Relaxed structures: P63mc ZnO(10-10) on Fm-3m Cs2GeF6(111)

2 cells of ZnO(10-10) on 1 of Cs2GeF6(111), with [1-213] along [10-1]; the film is strained by +4.0% and −3.3% in the plane and +0.0% along its normal. The learned potential PET-MAD placed the film on the substrate, for up to three pairs of terminations. DFT then relaxed up to 6 Å on each side of the interface, with the rest of the substrate held and the rest of the film rigid, and the same atoms of each slab alone.

The interface (8 Cs, 24 F, 4 Ge, 32 O and 32 Zn atoms), relaxed in r2SCAN+rVV10:
100
Lattice="6.248 0 0 -3.124 5.4109 0 0 0 53.76" pbc="T T F"
Cs 0.001 3.604 6.67
F 1.285 0.745 6.873
F 4.955 0.741 6.875
F 3.121 3.922 6.873
Ge 6.247 0 7.889
F -0.006 1.473 8.948
F -1.85 4.674 8.947
F 1.847 4.672 8.948
Cs 3.127 1.805 9.227
Cs 0 0 11.782
F 3.124 0.324 12.011
F 1.842 2.544 12.011
F 4.406 2.544 12.011
Ge 3.124 1.804 13.057
F 1.842 1.064 14.104
F 4.406 1.064 14.104
F 3.124 3.284 14.104
Cs 0 3.607 14.333
Cs 3.124 1.804 16.884
F 0 2.127 17.112
F -1.282 4.347 17.112
F 1.282 4.347 17.112
Ge 0 3.607 18.159
F -1.282 2.867 19.205
F 1.282 2.867 19.205
F 0 5.087 19.205
Cs 0 0 19.434
Cs 0.008 3.614 22.01
F 1.227 0.779 22.218
F 3.074 3.975 22.22
F 4.973 0.747 22.371
Ge -3.079 5.397 23.334
F -1.756 4.634 24.228
Cs 3.136 1.808 24.342
F 0.086 1.438 24.448
F 1.933 4.635 24.448
O 3.083 0.081 26.671
O 4.606 2.72 26.671
Zn -0.025 1.811 26.767
Zn 1.555 4.546 26.767
Zn -1.445 4.454 27.435
O 6.213 0.034 27.517
O 1.522 2.741 27.469
Zn 3.244 1.747 27.624
Zn 5.603 0.385 29.397
O 3.9 1.369 29.441
Zn 0.887 3.108 29.372
O -0.811 4.089 29.356
Zn 2.473 0.367 30.327
O 0.77 1.385 30.317
Zn 4.054 3.105 30.327
O 2.32 4.071 30.317
O 3.112 0.022 32.156
Zn 0.145 1.73 32.162
O -1.574 2.727 32.156
Zn 1.707 4.435 32.162
O 6.235 0.02 33.125
Zn 3.27 1.732 33.12
O 1.549 2.726 33.125
Zn -1.416 4.437 33.12
Zn 5.612 0.377 34.96
O 3.893 1.375 34.954
Zn 0.926 3.083 34.96
O -0.793 4.08 34.954
Zn 2.489 0.379 35.918
O 0.768 1.373 35.923
Zn 4.051 3.084 35.918
O 2.33 4.079 35.923
O 3.112 0.022 37.752
Zn 0.145 1.73 37.758
O -1.574 2.727 37.752
Zn 1.707 4.435 37.758
O 6.235 0.02 38.721
Zn 3.27 1.732 38.716
O 1.549 2.726 38.721
Zn -1.416 4.437 38.716
Zn 5.612 0.377 40.556
O 3.893 1.375 40.55
Zn 0.926 3.083 40.556
O -0.793 4.08 40.55
Zn 2.489 0.379 41.514
O 0.768 1.373 41.519
Zn 4.051 3.084 41.514
O 2.33 4.079 41.519
O 3.128 0.016 43.338
O -1.558 2.721 43.338
Zn 0.161 1.726 43.372
Zn 1.723 4.431 43.372
Zn 3.253 1.746 44.238
Zn -1.433 4.452 44.238
O -0.009 0.021 44.322
O 1.554 2.727 44.322
O 3.895 1.38 46.122
O -0.791 4.085 46.122
Zn 5.601 0.392 46.25
Zn 0.915 3.097 46.25
Zn 2.307 0.491 46.732
Zn 3.869 3.197 46.732
O 0.751 1.389 47.072
O 2.314 4.095 47.072

The strained slab of P63mc ZnO(10-10) alone (32 O and 32 Zn atoms), relaxed in r2SCAN+rVV10:
64
Lattice="6.248 0 0 -3.124 5.4109 0 0 0 33.6" pbc="T T F"
O 3.088 0.037 6.566
O 4.651 2.743 6.564
Zn -0.042 1.845 6.907
Zn 1.52 4.551 6.908
Zn 3.252 1.747 7.388
Zn -1.435 4.452 7.389
O 6.23 0.027 7.518
O 1.544 2.733 7.517
O 3.889 1.375 9.316
O -0.797 4.081 9.316
Zn 5.588 0.394 9.402
Zn 0.902 3.1 9.402
Zn 2.497 0.375 10.267
O 0.777 1.369 10.301
Zn 4.059 3.08 10.267
O 2.339 4.075 10.302
O 3.105 0.023 12.12
Zn 0.138 1.731 12.125
O 4.667 2.729 12.12
Zn 1.7 4.437 12.125
O 6.228 0.022 13.089
Zn 3.263 1.733 13.083
O 1.542 2.727 13.089
Zn -1.423 4.438 13.083
Zn 5.605 0.379 14.923
O 3.886 1.376 14.918
Zn 0.919 3.084 14.923
O -0.8 4.082 14.918
Zn 2.482 0.38 15.881
O 0.761 1.375 15.887
Zn 4.044 3.086 15.881
O 2.323 4.08 15.887
O 3.105 0.023 17.716
Zn 0.138 1.731 17.721
O 4.667 2.729 17.716
Zn 1.7 4.437 17.721
O 6.228 0.022 18.684
Zn 3.263 1.733 18.679
O 1.542 2.727 18.684
Zn -1.423 4.438 18.679
Zn 5.605 0.379 20.519
O 3.886 1.376 20.514
Zn 0.919 3.084 20.519
O -0.8 4.082 20.514
Zn 2.482 0.38 21.477
O 0.761 1.375 21.483
Zn 4.044 3.086 21.477
O 2.323 4.08 21.483
O 3.121 0.017 23.301
Zn 0.154 1.727 23.335
O -1.565 2.723 23.301
Zn 1.716 4.433 23.335
Zn 3.247 1.748 24.201
Zn -1.44 4.453 24.201
O 6.233 0.023 24.285
O 1.547 2.728 24.285
O 3.888 1.381 26.086
O -0.798 4.086 26.086
Zn 5.595 0.393 26.213
Zn 0.909 3.099 26.213
Zn 2.3 0.493 26.695
Zn 3.862 3.198 26.695
O 0.745 1.391 27.036
O 2.307 4.096 27.036
